Relaxed surfaces of NaMo2P3O12 (R-3c)

Miller indices refer to the conventional cell with roughly a = 8.6 Å, c = 22.1 Å. A slab's termination, or an adsorbate's site, needn't be the most stable one. Unless it was free, the lattice is the bulk crystal's, which may come from another functional.

A (01-12) slab (8 Mo, 4 Na, 48 O and 12 P atoms, net moment 0.1 μB), relaxed in RPBE:
72
Lattice="8.8097 0 0 0 9.0857 0 0 0 27.4615" pbc="T T F"
O 3.745 2.485 7.465
O 0.527 6.865 7.493
Na 4.1 4.654 7.832
O 2.839 6.547 8.635
O 3.404 0.263 8.705
P 3.155 1.819 8.672
O 1.58 2.002 8.739
P 1.245 6.327 8.672
O 1.115 4.751 8.855
Mo 0.101 3.115 9.377
O 5.407 5.948 9.43
Mo 4.298 7.732 9.375
O 7.74 1.487 9.485
O 7.225 4.228 9.576
O 6.019 8.748 9.642
O 3.729 2.466 9.996
O 0.798 6.996 10.05
P 6.31 5.154 10.441
P 6.926 0.604 10.485
O 0.596 3.105 11.283
O 7.13 6.132 11.313
O 3.804 7.634 11.291
O 6.1 1.511 11.432
O 5.401 4.343 11.405
O 7.91 8.895 11.391
Mo 4.432 2.557 11.83
Mo 0.012 7.107 11.802
O 3.435 0.879 12.406
O 2.824 3.769 12.406
P 1.281 3.909 12.446
O 0.951 5.419 12.42
O 1.596 8.292 12.458
P 3.137 8.452 12.46
Na 0.037 0.761 13.75
O 5.119 2.864 13.739
O 0.715 3.22 13.723
Na 4.442 5.323 13.712
O 8.128 7.38 13.717
O 3.723 7.79 13.745
O 5.356 0.665 15.042
P 5.686 2.175 15.016
P 7.542 6.718 15.001
O 6.001 6.878 15.004
O 7.229 2.315 15.056
O 7.839 5.205 15.056
Mo 0.027 3.527 15.631
Mo 4.417 8.062 15.659
O 1.695 4.573 16.03
O 0.997 1.741 16.056
O 3.505 6.275 16.07
O 2.725 9.038 16.149
O 5.001 2.979 16.178
O 8.208 7.536 16.171
P 1.905 0.93 17.021
P 2.521 5.48 16.976
O 5.203 8.174 17.412
O 8.134 3.618 17.466
O 1.614 6.422 17.819
O 2.82 1.856 17.886
O 1.002 0.136 18.032
O 3.335 4.597 17.977
Mo 4.506 2.969 18.085
Mo 8.703 7.437 18.087
O 5.52 1.333 18.607
O 5.985 4.082 18.723
P 7.56 4.266 18.789
O 7.809 5.821 18.756
O 7.243 8.623 18.827
P 5.65 8.843 18.79
Na 8.505 1.43 19.63
O 8.15 3.599 19.997
O 4.932 8.305 19.969

A (01-12) slab with H added as an adsorbate (1 H, 8 Mo, 4 Na, 48 O and 12 P atoms, net moment 0.5 μB), relaxed in RPBE with the first 53 atoms held:
73
Lattice="8.8097 0 0 0 9.0857 0 0 0 27.4615" pbc="T T F"
O 3.745 2.485 6.215
O 0.527 6.865 6.243
Na 4.1 4.654 6.582
P 3.155 1.819 7.422
P 1.245 6.327 7.422
O 2.839 6.547 7.385
O 3.404 0.263 7.455
O 1.58 2.002 7.489
O 1.115 4.751 7.605
Mo 0.101 3.115 8.127
Mo 4.298 7.732 8.125
O 7.74 1.487 8.235
O 5.407 5.948 8.18
O 7.225 4.228 8.326
O 6.019 8.748 8.392
O 3.729 2.466 8.746
O 0.798 6.996 8.8
P 6.926 0.604 9.235
P 6.31 5.154 9.191
O 0.596 3.105 10.033
O 3.804 7.634 10.041
O 7.13 6.132 10.063
O 7.91 8.895 10.141
O 6.1 1.511 10.182
O 5.401 4.343 10.155
Mo 4.432 2.557 10.58
Mo 0.012 7.107 10.552
O 3.435 0.879 11.156
O 2.824 3.769 11.156
P 1.281 3.909 11.196
O 0.951 5.419 11.17
O 1.596 8.292 11.208
P 3.137 8.452 11.21
Na 0.037 0.761 12.5
O 5.119 2.864 12.489
O 0.715 3.22 12.473
Na 4.442 5.323 12.462
O 8.128 7.38 12.467
O 3.723 7.79 12.495
O 5.356 0.665 13.792
P 5.686 2.175 13.766
O 7.229 2.315 13.806
O 7.839 5.205 13.806
P 7.542 6.718 13.751
O 6.001 6.878 13.754
Mo 0.027 3.527 14.381
Mo 4.417 8.062 14.409
O 0.997 1.741 14.806
O 1.695 4.573 14.78
O 3.505 6.275 14.82
O 5.001 2.979 14.928
O 8.208 7.536 14.921
O 2.725 9.038 14.899
P 2.529 5.479 15.718
P 1.909 0.934 15.769
O 8.13 3.605 16.251
O 5.169 8.126 16.315
O 2.814 1.863 16.639
O 1.645 6.404 16.597
O 3.346 4.612 16.733
O 1.015 0.141 16.785
Mo 4.49 2.994 16.839
Mo 8.745 7.42 16.83
O 5.49 1.319 17.532
O 5.976 4.083 17.524
O 7.772 5.828 17.528
P 5.728 8.884 17.521
P 7.557 4.274 17.564
O 7.257 8.636 17.695
Na 8.543 1.514 18.211
O 8.15 3.623 18.786
O 4.977 8.355 18.847
H 4.94 7.382 18.863

A (01-12) slab with H added as an adsorbate (1 H, 8 Mo, 4 Na, 48 O and 12 P atoms, net moment 0.6 μB), relaxed in RPBE with the first 53 atoms held:
73
Lattice="8.8097 0 0 0 9.0857 0 0 0 27.4615" pbc="T T F"
O 3.745 2.485 6.215
O 0.527 6.865 6.243
Na 4.1 4.654 6.582
P 3.155 1.819 7.422
P 1.245 6.327 7.422
O 2.839 6.547 7.385
O 3.404 0.263 7.455
O 1.58 2.002 7.489
O 1.115 4.751 7.605
Mo 0.101 3.115 8.127
Mo 4.298 7.732 8.125
O 7.74 1.487 8.235
O 5.407 5.948 8.18
O 7.225 4.228 8.326
O 6.019 8.748 8.392
O 3.729 2.466 8.746
O 0.798 6.996 8.8
P 6.926 0.604 9.235
P 6.31 5.154 9.191
O 0.596 3.105 10.033
O 3.804 7.634 10.041
O 7.13 6.132 10.063
O 7.91 8.895 10.141
O 6.1 1.511 10.182
O 5.401 4.343 10.155
Mo 4.432 2.557 10.58
Mo 0.012 7.107 10.552
O 3.435 0.879 11.156
O 2.824 3.769 11.156
P 1.281 3.909 11.196
O 0.951 5.419 11.17
O 1.596 8.292 11.208
P 3.137 8.452 11.21
Na 0.037 0.761 12.5
O 5.119 2.864 12.489
O 0.715 3.22 12.473
Na 4.442 5.323 12.462
O 8.128 7.38 12.467
O 3.723 7.79 12.495
O 5.356 0.665 13.792
P 5.686 2.175 13.766
O 7.229 2.315 13.806
O 7.839 5.205 13.806
P 7.542 6.718 13.751
O 6.001 6.878 13.754
Mo 0.027 3.527 14.381
Mo 4.417 8.062 14.409
O 0.997 1.741 14.806
O 1.695 4.573 14.78
O 3.505 6.275 14.82
O 5.001 2.979 14.928
O 8.208 7.536 14.921
O 2.725 9.038 14.899
P 2.524 5.484 15.716
P 1.914 0.936 15.767
O 8.139 3.592 16.268
O 5.141 8.132 16.334
O 2.823 1.861 16.638
O 1.64 6.411 16.59
O 3.331 4.609 16.734
O 1.017 0.144 16.783
Mo 4.489 3.015 16.834
Mo 8.747 7.427 16.833
O 5.535 1.344 17.483
O 5.97 4.095 17.51
O 7.776 5.832 17.514
P 5.725 8.893 17.514
P 7.552 4.285 17.565
O 7.25 8.638 17.721
Na 8.507 1.573 18.058
O 8.119 3.634 18.8
O 4.93 8.302 18.791
H 5.265 8.662 19.629
